Relaxed structures: Al0.0625Ga0.9375As0.4375Sb0.5625/In0.5625Al0.1875Ga0.25As on InP(001)

Each layer is strained to the substrate's lattice, and an alloy is one quasirandom cell.

A superlattice of the two layers (Al6As35Ga27In15Sb13), relaxed in r2SCAN:
96
Lattice="8.3226 0 0 0 8.3226 0 0 0 35.5132" pbc="T T T"
Ga 0.086 0.018 0.813
Ga 8.318 4.136 0.795
Ga 4.164 4.177 0.769
Ga 4.089 8.316 0.812
As 2.096 0.002 2.269
Sb 2.094 4.153 2.337
Sb 6.239 8.312 2.295
Sb 6.227 4.177 2.358
Al 2.175 1.945 3.771
Ga 2.084 6.354 3.792
Ga 6.148 2.051 3.854
Ga 6.244 6.279 3.909
As 0.023 6.311 5.233
As 4.141 6.289 5.223
Sb 0.01 2.04 5.284
As 4.141 2.019 5.251
Ga 4.145 4.165 6.52
Ga 0.014 4.294 6.621
Ga 4.16 8.302 6.694
Ga 8.32 8.217 6.797
Sb 2.11 4.192 8.134
Sb 6.212 4.194 8.131
As 2.11 8.278 8.115
As 6.209 8.275 8.119
Ga 2.083 1.965 9.517
Ga 6.242 1.952 9.544
Ga 2.177 6.345 9.626
Ga 6.137 6.358 9.651
Sb 0.021 2.004 11.114
Sb 4.146 2.032 11.098
Sb 0.012 6.311 11.118
As 4.141 6.319 11.083
Ga 4.157 4.293 12.456
Ga 0.005 4.161 12.579
Ga 4.084 8.215 12.638
Ga 0.11 8.314 12.797
Sb 2.126 4.194 14.084
Sb 6.201 4.207 14.08
As 2.159 8.265 14.186
Sb 6.196 8.286 14.181
Al 2.235 1.996 15.545
Ga 6.085 2.114 15.625
Ga 2.109 6.285 15.692
Ga 6.235 6.216 15.757
Sb 0.012 2.072 16.942
As 4.133 2.158 17.094
As 4.167 6.168 17.127
As 0.013 6.256 17.055
In 4.179 0.014 18.626
Ga 4.153 4.155 18.562
In 0.009 4.207 18.664
In 8.297 8.283 18.693
As 6.11 4.07 20.079
As 2.214 4.171 20.063
As 2.095 8.312 20.189
As 6.218 0.098 20.257
Al 6.197 2.135 21.626
In 6.182 6.193 21.628
In 2.122 2.12 21.681
In 2.149 6.201 21.7
As 8.2 2.201 23.06
As 8.297 6.139 23.144
As 4.286 2.085 23.189
As 4.199 6.244 23.305
Al 4.214 0.024 24.592
In 8.253 0.025 24.564
Ga 4.211 4.143 24.586
Ga 8.262 4.153 24.555
As 2.071 4.146 25.824
As 2.177 0.013 25.928
As 6.24 4.155 26.021
As 6.126 0.003 26.132
In 2.119 2.119 27.448
Al 6.209 2.112 27.44
In 2.115 6.201 27.441
Ga 6.208 6.202 27.441
As 8.218 2.088 28.809
As 8.212 6.237 28.844
As 4.274 2.198 28.942
As 4.277 6.131 28.966
In 4.223 0.016 30.402
In 8.254 0.022 30.385
Ga 4.238 4.148 30.436
In 8.253 4.142 30.404
As 2.172 4.154 31.768
As 2.07 0.004 31.858
As 6.246 0.111 32.048
As 6.158 4.063 32
In 2.102 2.107 33.394
In 2.081 6.211 33.369
Al 6.225 2.085 33.49
In 6.245 6.246 33.466
As 4.226 2.076 34.942
As 8.263 2.086 34.907
As 0.036 6.234 34.998
As 4.128 6.257 34.973
